LaCuF4 (P4/mmm)

This crystal was modelled from LaAgF4 (P4/mmm; itself a constructed crystal) by replacing Ag by Cu.

Method
The geometry is from PBEsol (VASP, 520 eV cutoff) under symmetry constraints. Values from the hybrid HSE06 (VASP), local-orbital PBEsol+U+D3(BJ) (SIESTA; U = 4.5 eV on Cu 3d) and the machine-learned potential PET-MAD-S 1.6 follow a separate relaxation.

Computing times, on virtual CPUs of a shared Intel Xeon server
Method | k-points | One run
PBEsol (VASP) | 6×6×4 | not given
PBEsol+U+D3(BJ) (SIESTA) | 6×6×4 | 56 s on 2 CPUs
r2SCAN (VASP) | 6×6×4 | not given
TASK (VASP) | 6×6×4 | not given
DD-r2SCANH (VASP) | 4×4×3 | not given
HSE06 (VASP) | 4×4×3 | not given
RPA@r2SCAN (VASP) | n/a | not given
PET-MAD-S 1.6 | n/a | under 1 s on 1 CPU
One run is the wall time to compute the 6-atom cell from scratch, at fixed geometry with those k-points, plus any analysis of its bands, orbitals and charges, which differs between methods. One run of DD-r2SCANH (VASP) leaves out the run for its permittivity. Semilocal runs correct the energies, forces and stresses of HSE06 (VASP) for a coarse k-mesh, and a single run's time leaves them out. The RPA's time for a cell covers about twenty starts of its program, on the primitive cell and several k-meshes, which count as one run.

A machine-learned potential finds that this structure, once disturbed, distorts and gains at least 82 meV per atom. The HSE06 k-mesh is coarse, which can put its gap about 0.05 eV off.

Structure
Tetragonal, P4/mmm (No. 123), with a = 3.983 Å, c = 5.362 Å
F 4i (0, 1/2, 0.250)
Cu 1a (0, 0, 0)
La 1d (1/2, 1/2, 1/2)

La has 8 F at 2.40 Å; Cu has 8 F at 2.40 Å.

Properties
Property | PBEsol | HSE06 | PBEsol+U+D3(BJ) | PET-MAD-S 1.6
Band gap (eV) | 0.72 | 3.16 | 1.83 | n/a
Formation energy (eV/atom) | −2.930 | −3.200 | n/a | −3.218
Volume per atom (Å³) | 14.17 | 14.88 | 13.96 | 14.33
Harmonic-mean electron mass (m_e) | 0.584 | 0.564 | n/a | n/a
Highest TO phonon at Γ (cm⁻¹) | 381 | n/a | n/a | 385

In PBEsol the gap is direct; the valence edge is mainly Cu d. The hybrid DD-r2SCANH in the program VASP disagrees on the band gap, giving 4.95 eV.

Stability
At 0 K, PBEsol finds it unstable, with imaginary vibration at the zone centre (down to 97i cm⁻¹). The RPA's numerical error is about 5 meV per atom in a crystal with a clear gap and 15 in one without, or at times three times that, so it doesn't resolve smaller differences. In RPA@r2SCAN (VASP), at the PBEsol geometry and so with some strain energy, this crystal's formation energy from the elements is −3.137 eV/atom.